Relaxed structures from a DFT study of PFO adsorbed on Rh(211)

They can include metastable forms and reference structures, such as a clean host or a free molecule. Learned potentials proposed many of the starting structures, and made any amorphous part.

A slab (FOPRh72), relaxed in rev-vdW-DF2 with the first 36 atoms held:
75
Lattice="10.4379 0 0 -2.0876 10.227 0 0 0 25" pbc="T T F"
Rh 9.394 0.852 6
Rh 7.307 2.557 6
Rh 5.219 4.261 6
Rh 3.131 5.966 6
Rh 1.044 7.67 6
Rh -1.044 9.375 6
Rh 3.479 0 6.778
Rh 1.392 1.704 6.778
Rh -0.696 3.409 6.778
Rh 7.654 5.114 6.778
Rh 5.567 6.818 6.778
Rh 3.479 8.523 6.778
Rh 5.915 0.852 7.556
Rh 3.827 2.557 7.556
Rh 1.74 4.261 7.556
Rh -0.348 5.966 7.556
Rh 8.002 7.67 7.556
Rh 5.915 9.375 7.556
Rh 0 0 8.334
Rh 8.35 1.704 8.334
Rh 6.263 3.409 8.334
Rh 4.175 5.114 8.334
Rh 2.088 6.818 8.334
Rh 0 8.523 8.334
Rh 2.436 0.852 9.112
Rh 0.348 2.557 9.112
Rh 8.698 4.261 9.112
Rh 6.611 5.966 9.112
Rh 4.523 7.67 9.112
Rh 2.436 9.375 9.112
Rh 6.959 0 9.89
Rh 4.871 1.704 9.89
Rh 2.783 3.409 9.89
Rh 0.696 5.114 9.89
Rh -1.392 6.818 9.89
Rh 6.959 8.523 9.89
Rh 9.385 0.832 10.641
Rh 7.291 2.55 10.646
Rh 1.042 7.666 10.645
Rh 5.203 4.249 10.651
Rh 3.119 5.953 10.653
Rh -1.05 9.355 10.653
Rh 1.369 1.679 11.395
Rh 9.714 3.388 11.405
Rh 7.637 5.09 11.408
Rh 5.548 6.794 11.4
Rh 3.461 8.501 11.396
Rh 1.375 10.204 11.396
Rh 5.911 0.848 12.184
Rh 3.828 2.547 12.183
Rh 1.735 4.262 12.174
Rh -0.358 5.951 12.184
Rh 8.006 7.664 12.177
Rh 5.906 9.381 12.182
Rh 8.385 1.674 12.964
Rh 4.167 5.12 13.024
Rh 2.087 6.814 13.04
Rh 0.004 8.511 13.034
Rh -2.075 10.221 13.032
Rh 6.221 3.413 13.102
Rh 2.424 0.833 13.689
Rh 0.361 2.541 13.699
Rh 6.591 6.001 13.702
Rh 4.523 7.702 13.698
Rh 2.428 9.346 13.696
Rh 8.715 4.218 13.837
Rh 4.767 1.63 14.449
Rh 2.752 3.369 14.413
Rh 0.684 5.066 14.421
Rh 9.017 6.792 14.419
Rh 6.943 8.492 14.417
Rh 4.887 10.224 14.469
P 7.199 3.113 15.094
O 7.108 1.688 15.747
F 6.683 4.011 16.321

A slab (FOPRh72), relaxed in rev-vdW-DF2 with the first 36 atoms held:
75
Lattice="10.4379 0 0 -2.0876 10.227 0 0 0 25" pbc="T T F"
Rh 9.394 0.852 6
Rh 7.307 2.557 6
Rh 5.219 4.261 6
Rh 3.131 5.966 6
Rh 1.044 7.67 6
Rh -1.044 9.375 6
Rh 3.479 0 6.778
Rh 1.392 1.704 6.778
Rh -0.696 3.409 6.778
Rh 7.654 5.114 6.778
Rh 5.567 6.818 6.778
Rh 3.479 8.523 6.778
Rh 5.915 0.852 7.556
Rh 3.827 2.557 7.556
Rh 1.74 4.261 7.556
Rh -0.348 5.966 7.556
Rh 8.002 7.67 7.556
Rh 5.915 9.375 7.556
Rh 0 0 8.334
Rh 8.35 1.704 8.334
Rh 6.263 3.409 8.334
Rh 4.175 5.114 8.334
Rh 2.088 6.818 8.334
Rh 0 8.523 8.334
Rh 2.436 0.852 9.112
Rh 0.348 2.557 9.112
Rh 8.698 4.261 9.112
Rh 6.611 5.966 9.112
Rh 4.523 7.67 9.112
Rh 2.436 9.375 9.112
Rh 6.959 0 9.89
Rh 4.871 1.704 9.89
Rh 2.783 3.409 9.89
Rh 0.696 5.114 9.89
Rh -1.392 6.818 9.89
Rh 6.959 8.523 9.89
Rh 9.377 0.84 10.642
Rh 5.214 4.258 10.646
Rh 1.037 7.65 10.647
Rh -1.047 9.359 10.646
Rh 7.289 2.547 10.653
Rh 3.122 5.95 10.652
Rh 1.376 1.673 11.406
Rh 9.722 3.383 11.396
Rh 7.635 5.092 11.396
Rh 5.549 6.795 11.397
Rh 3.459 8.499 11.399
Rh 1.371 10.204 11.408
Rh 5.909 0.856 12.177
Rh 3.813 2.541 12.186
Rh 1.741 4.257 12.174
Rh -0.359 5.966 12.183
Rh 7.998 7.665 12.183
Rh 5.923 9.367 12.18
Rh 10.401 0.027 12.971
Rh 8.342 1.716 13.03
Rh 6.252 3.41 13.035
Rh 4.172 5.111 13.04
Rh 2.097 6.81 13.022
Rh 0.018 8.481 13.089
Rh 0.328 2.568 13.7
Rh 8.683 4.255 13.692
Rh 6.583 5.949 13.696
Rh 4.553 7.674 13.697
Rh 2.476 9.364 13.703
Rh 2.387 0.86 13.843
Rh 4.853 1.671 14.42
Rh 2.737 3.39 14.421
Rh 0.664 5.076 14.413
Rh 4.846 10.204 14.416
Rh 8.997 6.711 14.461
Rh 6.947 8.541 14.467
P -0.451 9.358 15.088
O -1.808 8.87 15.729
F 0.538 9.039 16.312

A slab (FOPRh72), relaxed in rev-vdW-DF2 with the first 36 atoms held:
75
Lattice="10.4379 0 0 -2.0876 10.227 0 0 0 25" pbc="T T F"
Rh 9.394 0.852 6
Rh 7.307 2.557 6
Rh 5.219 4.261 6
Rh 3.131 5.966 6
Rh 1.044 7.67 6
Rh -1.044 9.375 6
Rh 3.479 0 6.778
Rh 1.392 1.704 6.778
Rh -0.696 3.409 6.778
Rh 7.654 5.114 6.778
Rh 5.567 6.818 6.778
Rh 3.479 8.523 6.778
Rh 5.915 0.852 7.556
Rh 3.827 2.557 7.556
Rh 1.74 4.261 7.556
Rh -0.348 5.966 7.556
Rh 8.002 7.67 7.556
Rh 5.915 9.375 7.556
Rh 0 0 8.334
Rh 8.35 1.704 8.334
Rh 6.263 3.409 8.334
Rh 4.175 5.114 8.334
Rh 2.088 6.818 8.334
Rh 0 8.523 8.334
Rh 2.436 0.852 9.112
Rh 0.348 2.557 9.112
Rh 8.698 4.261 9.112
Rh 6.611 5.966 9.112
Rh 4.523 7.67 9.112
Rh 2.436 9.375 9.112
Rh 6.959 0 9.89
Rh 4.871 1.704 9.89
Rh 2.783 3.409 9.89
Rh 0.696 5.114 9.89
Rh -1.392 6.818 9.89
Rh 6.959 8.523 9.89
Rh 9.389 0.846 10.64
Rh 7.296 2.542 10.651
Rh 5.205 4.244 10.658
Rh 3.12 5.952 10.664
Rh 1.029 7.654 10.657
Rh -1.055 9.362 10.651
Rh 1.374 1.682 11.396
Rh 9.724 3.387 11.396
Rh 7.634 5.088 11.392
Rh 5.541 6.791 11.404
Rh 3.458 8.492 11.404
Rh 1.371 10.202 11.392
Rh 5.914 0.85 12.17
Rh 3.813 2.565 12.182
Rh 1.732 4.251 12.18
Rh -0.337 5.953 12.182
Rh 8.001 7.669 12.17
Rh 5.923 9.385 12.162
Rh 8.347 1.704 13.032
Rh 6.263 3.402 13.026
Rh -0.006 8.522 13.025
Rh -2.087 10.223 13.032
Rh 4.215 5.083 13.168
Rh 2.049 6.851 13.166
Rh 2.419 0.842 13.689
Rh 0.308 2.508 13.684
Rh 8.691 4.243 13.689
Rh 6.65 5.953 13.701
Rh 4.557 7.71 13.738
Rh 2.416 9.411 13.701
Rh 4.837 1.663 14.411
Rh 9.012 6.776 14.411
Rh 6.959 8.489 14.408
Rh 4.839 10.22 14.408
Rh 2.752 3.278 14.474
Rh 0.574 5.056 14.475
P 3.23 6.096 14.95
O 2.318 4.968 15.69
F 3.741 6.751 16.333

A slab (FOPRh72), relaxed in rev-vdW-DF2 with the first 36 atoms held:
75
Lattice="10.4379 0 0 -2.0876 10.227 0 0 0 25" pbc="T T F"
Rh 9.394 0.852 6
Rh 7.307 2.557 6
Rh 5.219 4.261 6
Rh 3.131 5.966 6
Rh 1.044 7.67 6
Rh -1.044 9.375 6
Rh 3.479 0 6.778
Rh 1.392 1.704 6.778
Rh -0.696 3.409 6.778
Rh 7.654 5.114 6.778
Rh 5.567 6.818 6.778
Rh 3.479 8.523 6.778
Rh 5.915 0.852 7.556
Rh 3.827 2.557 7.556
Rh 1.74 4.261 7.556
Rh -0.348 5.966 7.556
Rh 8.002 7.67 7.556
Rh 5.915 9.375 7.556
Rh 0 0 8.334
Rh 8.35 1.704 8.334
Rh 6.263 3.409 8.334
Rh 4.175 5.114 8.334
Rh 2.088 6.818 8.334
Rh 0 8.523 8.334
Rh 2.436 0.852 9.112
Rh 0.348 2.557 9.112
Rh 8.698 4.261 9.112
Rh 6.611 5.966 9.112
Rh 4.523 7.67 9.112
Rh 2.436 9.375 9.112
Rh 6.959 0 9.89
Rh 4.871 1.704 9.89
Rh 2.783 3.409 9.89
Rh 0.696 5.114 9.89
Rh -1.392 6.818 9.89
Rh 6.959 8.523 9.89
Rh 9.385 0.841 10.636
Rh 7.293 2.547 10.64
Rh -1.05 9.359 10.64
Rh 5.202 4.25 10.654
Rh 3.12 5.952 10.659
Rh 1.036 7.652 10.654
Rh 1.371 1.681 11.407
Rh 9.723 3.385 11.407
Rh 7.632 5.092 11.398
Rh 5.547 6.796 11.404
Rh 3.462 8.499 11.404
Rh 1.375 10.201 11.398
Rh 5.913 0.853 12.18
Rh 3.821 2.555 12.179
Rh 1.706 4.22 12.203
Rh -0.348 5.96 12.179
Rh 8.003 7.668 12.179
Rh 5.916 9.377 12.178
Rh 8.326 1.719 12.962
Rh 6.25 3.406 13.026
Rh 4.168 5.114 13.042
Rh 2.09 6.811 13.042
Rh 0 8.51 13.026
Rh -2.068 10.206 12.962
Rh 2.448 0.836 13.692
Rh 8.68 4.27 13.692
Rh 6.599 5.955 13.698
Rh 4.519 7.665 13.709
Rh 2.428 9.361 13.698
Rh 0.304 2.503 13.788
Rh 4.838 1.667 14.421
Rh 2.758 3.368 14.422
Rh 0.661 5.081 14.422
Rh 9.016 6.778 14.421
Rh 6.968 0.035 14.462
Rh 6.991 8.539 14.462
P 8.98 0.346 15.497
O 9.959 1.546 15.551
F 8.776 0.093 17.072

A slab (FOPRh72), relaxed in rev-vdW-DF2 with the first 36 atoms held:
75
Lattice="10.4379 0 0 -2.0876 10.227 0 0 0 25" pbc="T T F"
Rh 9.394 0.852 6
Rh 7.307 2.557 6
Rh 5.219 4.261 6
Rh 3.131 5.966 6
Rh 1.044 7.67 6
Rh -1.044 9.375 6
Rh 3.479 0 6.778
Rh 1.392 1.704 6.778
Rh -0.696 3.409 6.778
Rh 7.654 5.114 6.778
Rh 5.567 6.818 6.778
Rh 3.479 8.523 6.778
Rh 5.915 0.852 7.556
Rh 3.827 2.557 7.556
Rh 1.74 4.261 7.556
Rh -0.348 5.966 7.556
Rh 8.002 7.67 7.556
Rh 5.915 9.375 7.556
Rh 0 0 8.334
Rh 8.35 1.704 8.334
Rh 6.263 3.409 8.334
Rh 4.175 5.114 8.334
Rh 2.088 6.818 8.334
Rh 0 8.523 8.334
Rh 2.436 0.852 9.112
Rh 0.348 2.557 9.112
Rh 8.698 4.261 9.112
Rh 6.611 5.966 9.112
Rh 4.523 7.67 9.112
Rh 2.436 9.375 9.112
Rh 6.959 0 9.89
Rh 4.871 1.704 9.89
Rh 2.783 3.409 9.89
Rh 0.696 5.114 9.89
Rh -1.392 6.818 9.89
Rh 6.959 8.523 9.89
Rh 9.385 0.832 10.645
Rh 7.292 2.541 10.642
Rh 5.201 4.249 10.652
Rh 3.118 5.95 10.653
Rh 1.032 7.659 10.652
Rh -1.061 9.362 10.667
Rh 1.366 1.673 11.413
Rh 9.725 3.384 11.391
Rh 7.634 5.089 11.39
Rh 5.547 6.795 11.404
Rh 3.463 8.5 11.394
Rh 1.373 10.202 11.399
Rh 5.918 0.85 12.185
Rh 3.821 2.553 12.176
Rh 1.739 4.263 12.175
Rh -0.348 5.97 12.171
Rh 8.001 7.663 12.174
Rh 5.912 9.378 12.18
Rh 8.34 1.74 12.97
Rh 6.258 3.391 13.02
Rh 4.17 5.119 13.032
Rh 2.079 6.83 13.036
Rh 0 8.524 13.031
Rh 0.008 0.039 13.164
Rh 2.463 0.85 13.706
Rh 0.352 2.605 13.716
Rh 8.691 4.27 13.691
Rh 6.596 5.897 13.69
Rh 4.494 7.654 13.695
Rh 2.461 9.382 13.699
Rh 4.834 1.682 14.419
Rh 2.767 3.384 14.419
Rh 0.665 5.096 14.413
Rh 9.011 6.771 14.414
Rh 6.9 8.386 14.442
Rh 4.838 10.22 14.478
P 9.635 0.132 15.26
O 8.4 0.925 15.761
F 0.239 0.238 16.46
